Relaxed structures: PbO2

In PbO2, one Pb atom in 8 was replaced by Rh or Re. All runs used one cell of 24 atoms, in which the atoms and the lattice relaxed.

Rh substituting for Pb in PbO2 (Pa-3), 1 in 8, spin-polarized, relaxed in r2SCAN:
{"group": "R-3", "cell": {"a": 7.459, "c": 18.719}, "sites": [["O", "6c", 0, 0, 0.1768], ["O", "6c", 0, 0, 0.3309], ["O", "18f", 0.0441, 0.2509, 0.9462], ["O", "18f", 0.0525, 0.4528, 0.1108], ["Pb", "3b", 0, 0, 0.5], ["Pb", "9d", 0, 0.5, 0.5], ["Pb", "9e", 0, 0.5, 0], ["Rh", "3a", 0, 0, 0]]}

Rh substituting for Pb in PbO2 (Pa-3), 1 in 8, spin-polarized, relaxed in PBEsol:
{"group": "R-3", "cell": {"a": 7.464, "c": 18.785}, "sites": [["O", "6c", 0, 0, 0.1776], ["O", "6c", 0, 0, 0.3317], ["O", "18f", 0.0442, 0.2482, 0.9465], ["O", "18f", 0.0503, 0.4557, 0.1112], ["Pb", "3b", 0, 0, 0.5], ["Pb", "9d", 0, 0.5, 0.5], ["Pb", "9e", 0, 0.5, 0], ["Rh", "3a", 0, 0, 0]]}

Rh substituting for Pb in PbO2 (Pa-3), 1 in 8, spin-polarized, relaxed in r2SCAN+rVV10:
{"group": "R-3", "cell": {"a": 7.435, "c": 18.637}, "sites": [["O", "6c", 0, 0, 0.1772], ["O", "6c", 0, 0, 0.3309], ["O", "18f", 0.043, 0.2509, 0.946], ["O", "18f", 0.0529, 0.4521, 0.1108], ["Pb", "3b", 0, 0, 0.5], ["Pb", "9d", 0, 0.5, 0.5], ["Pb", "9e", 0, 0.5, 0], ["Rh", "3a", 0, 0, 0]]}
